Relaxed surfaces of ZnSbReO7 (P-3)

Miller indices refer to the conventional cell with roughly a = 5.2 Å, c = 11.4 Å. A slab's termination, or an adsorbate's site, needn't be the most stable one. Unless it was free, the lattice is the bulk crystal's, which may come from another functional.

A (0001) slab (14 O, 2 Re, 2 Sb and 2 Zn atoms), relaxed in r2SCAN+rVV10:
20
Lattice="5.1893 0 0 -2.5946 4.4941 0 0 0 26.0607" pbc="T T F"
O 2.595 1.498 7.29
Re 2.595 1.498 8.981
O 1.622 0.173 9.56
O 4.228 1.318 9.56
O 1.934 3.003 9.56
Zn 0 0 10.81
O 3.351 0.01 11.961
O 0.928 1.587 11.961
O 3.505 2.897 11.961
Sb 0 2.996 13.001
Sb 2.595 1.498 13.059
O -0.911 1.597 14.1
O 1.667 2.907 14.1
O -0.756 4.484 14.1
Zn 0 0 15.25
O 0.661 1.491 16.501
O -1.634 3.176 16.501
O 0.973 4.321 16.501
Re 0 2.996 17.08
O 0 2.996 18.771

A (0001) slab (28 O, 4 Re, 4 Sb and 4 Zn atoms), relaxed in r2SCAN+rVV10 with the first 22 atoms held:
40
Lattice="5.1893 0 0 -2.5946 4.4941 0 0 0 37.5891" pbc="T T F"
Sb 0 2.996 13.006
Sb 2.595 1.498 13.055
O -0.913 1.596 14.1
O 1.669 2.905 14.1
O -0.756 4.487 14.1
Zn 0 0 15.243
O 0.63 1.49 16.503
O -1.619 3.203 16.503
O 0.989 4.295 16.503
Re 0 2.996 17.099
O 2.595 1.498 18.788
O 0 2.996 18.801
Re 2.595 1.498 20.49
O 1.606 0.199 21.086
O 4.214 1.291 21.086
O 1.964 3.004 21.086
Zn 0 0 22.346
O 3.35 0.007 23.489
O 0.926 1.589 23.489
O 3.508 2.898 23.489
Sb 0 2.996 24.534
Sb 2.595 1.498 24.583
O 2.595 1.498 7.288
Re 2.595 1.498 8.979
O 1.622 0.174 9.559
O 4.228 1.318 9.559
O 1.934 3.002 9.559
Zn 0 0 10.81
O 3.351 0.008 11.96
O 0.926 1.588 11.96
O 3.507 2.898 11.96
O -0.912 1.596 25.629
O 1.669 2.906 25.629
O -0.756 4.486 25.629
Zn 0 0 26.779
O 0.66 1.492 28.03
O -1.633 3.176 28.03
O 0.973 4.32 28.03
Re 0 2.996 28.61
O 0 2.996 30.301
